Relaxed structures from a DFT study of HCHO adsorbed on Mo(321)

They can include metastable forms and reference structures, such as a clean host or a free molecule. Learned potentials proposed many of the starting structures, and made any amorphous part.

A slab (CH2Mo66O), relaxed in rev-vdW-DF2 with the first 30 atoms held:
70
Lattice="9.9571 0 0 -1.9914 11.1768 0 0 0 25" pbc="T T F"
Mo 0 0 6
Mo 7.966 1.863 6
Mo 5.974 3.726 6
Mo 3.983 5.588 6
Mo 1.991 7.451 6
Mo 0 9.314 6
Mo 2.987 0.532 6.841
Mo 0.996 2.395 6.841
Mo 8.961 4.258 6.841
Mo 6.97 6.121 6.841
Mo 4.978 7.983 6.841
Mo 2.987 9.846 6.841
Mo 5.974 1.065 7.683
Mo 3.983 2.927 7.683
Mo 1.991 4.79 7.683
Mo 0 6.653 7.683
Mo 7.966 8.516 7.683
Mo 5.974 10.379 7.683
Mo 8.961 1.597 8.525
Mo 6.97 3.46 8.525
Mo 4.978 5.322 8.525
Mo 2.987 7.185 8.525
Mo 0.996 9.048 8.525
Mo -0.996 10.911 8.525
Mo 3.983 0.266 9.366
Mo 1.991 2.129 9.366
Mo 0 3.992 9.366
Mo 7.966 5.854 9.366
Mo 5.974 7.717 9.366
Mo 3.983 9.58 9.366
Mo 6.989 0.785 10.227
Mo 5.001 2.659 10.221
Mo 3.012 4.519 10.219
Mo 1.016 6.381 10.214
Mo -0.977 8.242 10.213
Mo 6.987 10.107 10.215
Mo 2.011 8.765 11.027
Mo 0.04 1.31 11.07
Mo 8.001 3.163 11.071
Mo 6.007 5.042 11.085
Mo 4.029 6.901 11.084
Mo 0.041 10.623 11.066
Mo 3.035 1.85 11.907
Mo 1.035 3.703 11.901
Mo -0.962 5.56 11.908
Mo 7.013 7.428 11.894
Mo 5.017 9.3 11.906
Mo 3.013 11.16 11.902
Mo 7.977 0.499 12.792
Mo 6.003 2.363 12.786
Mo 4.007 4.261 12.787
Mo 2.006 6.103 12.755
Mo 0.026 7.968 12.759
Mo 8.028 9.837 12.758
Mo 0.966 1.103 13.486
Mo 8.927 2.932 13.482
Mo 6.941 4.827 13.486
Mo 2.924 8.502 13.466
Mo 1.001 10.418 13.47
Mo 4.942 6.726 13.574
Mo 4 1.561 14.241
Mo 1.964 3.436 14.216
Mo -0.017 5.285 14.211
Mo 7.952 7.19 14.221
Mo 6.025 8.996 14.239
Mo 3.949 10.91 14.295
C 4.027 8.115 15.457
H 2.899 8.216 15.584
O 4.633 9.398 15.739
H 4.327 7.366 16.209

A slab (CH2Mo66O), relaxed in rev-vdW-DF2 with the first 30 atoms held:
70
Lattice="9.9571 0 0 -1.9914 11.1768 0 0 0 25" pbc="T T F"
Mo 0 0 6
Mo 7.966 1.863 6
Mo 5.974 3.726 6
Mo 3.983 5.588 6
Mo 1.991 7.451 6
Mo 0 9.314 6
Mo 2.987 0.532 6.841
Mo 0.996 2.395 6.841
Mo 8.961 4.258 6.841
Mo 6.97 6.121 6.841
Mo 4.978 7.983 6.841
Mo 2.987 9.846 6.841
Mo 5.974 1.065 7.683
Mo 3.983 2.927 7.683
Mo 1.991 4.79 7.683
Mo 0 6.653 7.683
Mo 7.966 8.516 7.683
Mo 5.974 10.379 7.683
Mo 8.961 1.597 8.525
Mo 6.97 3.46 8.525
Mo 4.978 5.322 8.525
Mo 2.987 7.185 8.525
Mo 0.996 9.048 8.525
Mo -0.996 10.911 8.525
Mo 3.983 0.266 9.366
Mo 1.991 2.129 9.366
Mo 0 3.992 9.366
Mo 7.966 5.854 9.366
Mo 5.974 7.717 9.366
Mo 3.983 9.58 9.366
Mo 6.991 0.794 10.219
Mo 4.997 2.65 10.218
Mo 3.004 4.509 10.223
Mo 1.02 6.387 10.214
Mo -0.973 8.248 10.216
Mo 6.994 10.107 10.215
Mo 0.032 1.298 11.057
Mo 7.999 3.169 11.069
Mo 6.01 5.024 11.069
Mo 4.019 6.891 11.07
Mo 2.032 8.754 11.066
Mo 0.038 10.631 11.072
Mo 3.008 1.862 11.927
Mo 1.001 3.719 11.877
Mo -0.957 5.583 11.895
Mo 7.008 7.43 11.9
Mo 5.023 9.295 11.907
Mo 3.032 11.16 11.892
Mo 7.994 0.523 12.77
Mo 5.992 2.37 12.783
Mo 4.01 4.236 12.767
Mo 2.024 6.08 12.772
Mo 0.029 7.966 12.77
Mo 8.006 9.835 12.774
Mo 0.995 1.088 13.528
Mo 8.937 2.983 13.456
Mo 6.936 4.827 13.484
Mo 4.95 6.664 13.474
Mo 2.965 8.539 13.484
Mo 1.003 10.403 13.473
Mo 0.004 5.292 14.23
Mo 7.936 7.161 14.216
Mo 5.966 9.015 14.213
Mo 3.967 10.876 14.227
Mo 3.974 1.526 14.279
Mo 1.873 3.433 14.336
H 1.425 0.733 15.799
C 1.514 1.849 15.824
O 2.859 2.303 15.882
H 0.909 2.256 16.648

A slab (CH2Mo66O), relaxed in rev-vdW-DF2 with the first 30 atoms held:
70
Lattice="9.9571 0 0 -1.9914 11.1768 0 0 0 25" pbc="T T F"
Mo 0 0 6
Mo 7.966 1.863 6
Mo 5.974 3.726 6
Mo 3.983 5.588 6
Mo 1.991 7.451 6
Mo 0 9.314 6
Mo 2.987 0.532 6.841
Mo 0.996 2.395 6.841
Mo 8.961 4.258 6.841
Mo 6.97 6.121 6.841
Mo 4.978 7.983 6.841
Mo 2.987 9.846 6.841
Mo 5.974 1.065 7.683
Mo 3.983 2.927 7.683
Mo 1.991 4.79 7.683
Mo 0 6.653 7.683
Mo 7.966 8.516 7.683
Mo 5.974 10.379 7.683
Mo 8.961 1.597 8.525
Mo 6.97 3.46 8.525
Mo 4.978 5.322 8.525
Mo 2.987 7.185 8.525
Mo 0.996 9.048 8.525
Mo -0.996 10.911 8.525
Mo 3.983 0.266 9.366
Mo 1.991 2.129 9.366
Mo 0 3.992 9.366
Mo 7.966 5.854 9.366
Mo 5.974 7.717 9.366
Mo 3.983 9.58 9.366
Mo 6.985 0.788 10.207
Mo 4.997 2.656 10.221
Mo 3.009 4.519 10.214
Mo 1.015 6.377 10.216
Mo -0.97 8.238 10.209
Mo 6.985 10.104 10.207
Mo 0.037 1.297 11.078
Mo 8.007 3.161 11.081
Mo 6.013 5.029 11.069
Mo 4.023 6.892 11.071
Mo 2.036 8.758 11.076
Mo 0.04 10.625 11.069
Mo 3.027 1.844 11.896
Mo 1.028 3.681 11.923
Mo -0.956 5.569 11.902
Mo 7.004 7.41 11.903
Mo 5.017 9.299 11.91
Mo 3.017 11.163 11.894
Mo 7.982 0.517 12.74
Mo 8.024 9.758 12.726
Mo 5.981 2.389 12.756
Mo 3.993 4.252 12.787
Mo 2.02 6.101 12.765
Mo 0.046 7.959 12.773
Mo 0.941 0.992 13.54
Mo 8.921 3.007 13.544
Mo 6.942 4.794 13.491
Mo 4.958 6.678 13.488
Mo 2.992 8.553 13.491
Mo 0.963 10.423 13.495
Mo 3.954 1.571 14.215
Mo 1.982 3.434 14.218
Mo -0.019 5.302 14.225
Mo 7.929 7.158 14.23
Mo 6.019 9.061 14.235
Mo 3.976 10.899 14.244
O 8.992 1.127 14.603
C 8.059 0.15 15.234
H 6.728 10.611 15.793
H 7.489 0.727 15.992

A slab (CH2Mo66O), relaxed in rev-vdW-DF2 with the first 30 atoms held:
70
Lattice="9.9571 0 0 -1.9914 11.1768 0 0 0 25" pbc="T T F"
Mo 0 0 6
Mo 7.966 1.863 6
Mo 5.974 3.726 6
Mo 3.983 5.588 6
Mo 1.991 7.451 6
Mo 0 9.314 6
Mo 2.987 0.532 6.841
Mo 0.996 2.395 6.841
Mo 8.961 4.258 6.841
Mo 6.97 6.121 6.841
Mo 4.978 7.983 6.841
Mo 2.987 9.846 6.841
Mo 5.974 1.065 7.683
Mo 3.983 2.927 7.683
Mo 1.991 4.79 7.683
Mo 0 6.653 7.683
Mo 7.966 8.516 7.683
Mo 5.974 10.379 7.683
Mo 8.961 1.597 8.525
Mo 6.97 3.46 8.525
Mo 4.978 5.322 8.525
Mo 2.987 7.185 8.525
Mo 0.996 9.048 8.525
Mo -0.996 10.911 8.525
Mo 3.983 0.266 9.366
Mo 1.991 2.129 9.366
Mo 0 3.992 9.366
Mo 7.966 5.854 9.366
Mo 5.974 7.717 9.366
Mo 3.983 9.58 9.366
Mo 6.987 0.794 10.222
Mo 4.994 2.654 10.217
Mo 3.005 4.527 10.21
Mo 1.016 6.39 10.213
Mo -0.972 8.248 10.22
Mo 6.994 10.11 10.216
Mo 0.032 1.307 11.067
Mo 7.999 3.164 11.066
Mo 6.014 5.028 11.067
Mo 4.02 6.89 11.066
Mo 2.035 8.759 11.072
Mo 0.045 10.621 11.072
Mo 2.99 1.864 11.845
Mo 5 0.004 11.934
Mo 1.002 3.732 11.858
Mo -0.958 5.573 11.901
Mo 7.003 7.433 11.9
Mo 5.013 9.299 11.903
Mo 7.987 0.509 12.777
Mo 5.974 2.374 12.784
Mo 3.997 4.207 12.762
Mo 2.006 6.085 12.775
Mo 0.024 7.965 12.771
Mo 7.99 9.831 12.768
Mo 1.009 1.092 13.45
Mo 8.953 2.97 13.468
Mo 6.938 4.814 13.475
Mo 4.944 6.668 13.468
Mo 2.965 8.53 13.477
Mo 0.977 10.431 13.478
Mo 0.006 5.28 14.234
Mo 7.932 7.16 14.212
Mo 5.959 9.015 14.226
Mo 4.007 10.839 14.238
Mo 1.986 3.449 14.279
Mo 3.956 1.606 14.386
C 3.065 2.758 16.186
O 4.114 1.822 16.292
H 3.399 3.776 16.472
H 2.17 2.433 16.751

A slab (CH2Mo66O), relaxed in rev-vdW-DF2 with the first 30 atoms held:
70
Lattice="9.9571 0 0 -1.9914 11.1768 0 0 0 25" pbc="T T F"
Mo 0 0 6
Mo 7.966 1.863 6
Mo 5.974 3.726 6
Mo 3.983 5.588 6
Mo 1.991 7.451 6
Mo 0 9.314 6
Mo 2.987 0.532 6.841
Mo 0.996 2.395 6.841
Mo 8.961 4.258 6.841
Mo 6.97 6.121 6.841
Mo 4.978 7.983 6.841
Mo 2.987 9.846 6.841
Mo 5.974 1.065 7.683
Mo 3.983 2.927 7.683
Mo 1.991 4.79 7.683
Mo 0 6.653 7.683
Mo 7.966 8.516 7.683
Mo 5.974 10.379 7.683
Mo 8.961 1.597 8.525
Mo 6.97 3.46 8.525
Mo 4.978 5.322 8.525
Mo 2.987 7.185 8.525
Mo 0.996 9.048 8.525
Mo -0.996 10.911 8.525
Mo 3.983 0.266 9.366
Mo 1.991 2.129 9.366
Mo 0 3.992 9.366
Mo 7.966 5.854 9.366
Mo 5.974 7.717 9.366
Mo 3.983 9.58 9.366
Mo 6.995 0.797 10.22
Mo 4.998 2.656 10.223
Mo 3.004 4.516 10.214
Mo 1.012 6.388 10.212
Mo -0.976 8.254 10.215
Mo 6.993 10.111 10.219
Mo 0.045 1.309 11.072
Mo 7.996 3.171 11.066
Mo 6.01 5.027 11.069
Mo 4.023 6.891 11.066
Mo 2.029 8.756 11.066
Mo 0.04 10.621 11.071
Mo 3.021 1.857 11.918
Mo 0.995 3.733 11.858
Mo -0.985 5.598 11.866
Mo 7.007 7.439 11.904
Mo 5.014 9.295 11.9
Mo 3.021 11.161 11.908
Mo 1.99 6.085 12.748
Mo 7.988 0.515 12.767
Mo 5.992 2.375 12.788
Mo 3.989 4.236 12.793
Mo 0.016 7.937 12.779
Mo 7.986 9.831 12.778
Mo 8.948 2.975 13.435
Mo 0.982 1.104 13.483
Mo 6.966 4.831 13.474
Mo 4.945 6.683 13.476
Mo 2.949 8.522 13.466
Mo 0.967 10.401 13.478
Mo 7.977 7.132 14.239
Mo 5.932 9.026 14.213
Mo 3.958 10.876 14.223
Mo 3.978 1.541 14.257
Mo 2 3.421 14.304
Mo -0.023 5.314 14.334
O 1.102 4.549 15.869
C 1.681 3.408 16.453
H 0.948 2.693 16.847
H 2.491 3.671 17.145
